Relaxed structures: Fm-3m HfN(100) on P63/mmc Ru(0001)

3 cells of HfN(100) on 5 of Ru(0001), with [001] along [1-100]; the film is strained by +3.6% and −0.3% in the plane and −0.3% along its normal. The learned potential PET-MAD placed the film on the substrate, for up to three pairs of terminations. DFT then relaxed up to 6 Å on each side of the interface, with the rest of the substrate held and the rest of the film rigid, and the same atoms of each slab alone.

The interface (18 Hf, 18 N and 30 Ru atoms), relaxed in r2SCAN+rVV10:
66
Lattice="0 4.6751 0 -6.7479 -2.3375 0 0 0 38.4" pbc="T T F"
Ru -6.747 -0.78 7.016
Ru -4.048 -0.78 7.016
Ru -5.397 1.557 7.016
Ru -2.698 1.557 7.016
Ru -1.349 3.895 7.016
Ru -5.398 -1.558 9.068
Ru -4.049 0.779 9.068
Ru -1.349 0.779 9.068
Ru -2.699 3.117 9.068
Ru 0 3.117 9.068
Ru -4.049 -0.78 11.219
Ru -5.399 1.557 11.219
Ru -2.7 1.557 11.219
Ru -0.001 1.557 11.219
Ru -1.35 3.895 11.219
Ru -4.079 0.78 13.347
Ru -1.327 0.781 13.344
Ru -5.419 -1.573 13.375
Ru -6.732 0.763 13.376
Ru -2.7 3.134 13.357
Ru -2.699 1.548 15.364
Ru -4.091 -0.772 15.45
Ru -1.305 3.907 15.452
Ru -6.727 -0.759 15.581
Ru -5.422 1.58 15.573
Ru -2.699 3.112 17.376
Ru -3.987 0.795 17.493
Ru -1.418 0.798 17.502
Ru -5.298 -1.521 17.834
Ru -0.097 3.149 17.852
Hf -2.681 3.337 19.917
Hf -4.931 0.967 19.971
Hf -0.436 0.966 19.973
N -4.938 -1.404 20.144
N -0.429 3.271 20.145
N -2.683 0.933 20.226
N -4.936 0.949 22.276
N -0.429 0.95 22.276
N -2.683 3.286 22.281
Hf -4.924 -1.388 22.352
Hf -2.682 0.952 22.36
Hf -0.44 3.288 22.352
N -4.934 -1.38 24.594
Hf -4.929 0.958 24.588
N -2.682 0.957 24.612
Hf -0.434 0.956 24.588
Hf -2.682 3.291 24.592
N -0.43 3.296 24.594
Hf -4.931 -1.38 26.827
N -4.931 0.958 26.827
Hf -2.682 0.958 26.827
N -0.432 0.958 26.827
N -2.682 3.295 26.827
Hf -0.432 3.296 26.827
N -4.929 -1.38 29.093
Hf -4.93 0.959 29.068
N -2.68 0.957 29.093
Hf -0.431 0.959 29.068
Hf -2.681 3.296 29.068
N -0.431 3.295 29.093
Hf -4.928 -1.38 31.216
Hf -2.678 0.958 31.216
Hf -0.429 3.295 31.216
N -4.928 0.958 31.403
N -0.429 0.958 31.403
N -2.679 3.295 31.403

The strained slab of Fm-3m HfN(100) alone (18 Hf and 18 N atoms), relaxed in r2SCAN+rVV10:
36
Lattice="0 4.6751 0 -6.7479 -2.3375 0 0 0 25.6" pbc="T T F"
N -4.925 -1.356 7.15
N -2.675 0.982 7.15
N -0.426 3.32 7.15
Hf -4.925 0.982 7.325
Hf -0.426 0.982 7.325
Hf -2.675 3.32 7.325
N -4.925 0.982 9.41
N -0.426 0.982 9.41
N -2.675 3.32 9.41
Hf -4.925 -1.355 9.493
Hf -2.675 0.982 9.493
Hf -0.426 3.32 9.493
Hf -4.925 0.982 11.646
Hf -0.426 0.982 11.646
Hf -2.675 3.32 11.646
N -4.925 -1.355 11.736
N -2.675 0.983 11.736
N -0.426 3.32 11.736
Hf -4.925 -1.355 13.918
N -4.925 0.983 13.918
Hf -2.675 0.983 13.918
N -0.426 0.983 13.918
N -2.675 3.32 13.918
Hf -0.426 3.32 13.918
N -4.923 -1.356 16.185
Hf -4.924 0.983 16.16
N -2.674 0.982 16.185
Hf -0.425 0.983 16.16
Hf -2.674 3.321 16.16
N -0.424 3.32 16.185
Hf -4.921 -1.355 18.307
Hf -2.672 0.982 18.307
Hf -0.423 3.32 18.307
N -4.921 0.982 18.495
N -0.423 0.982 18.495
N -2.672 3.32 18.495
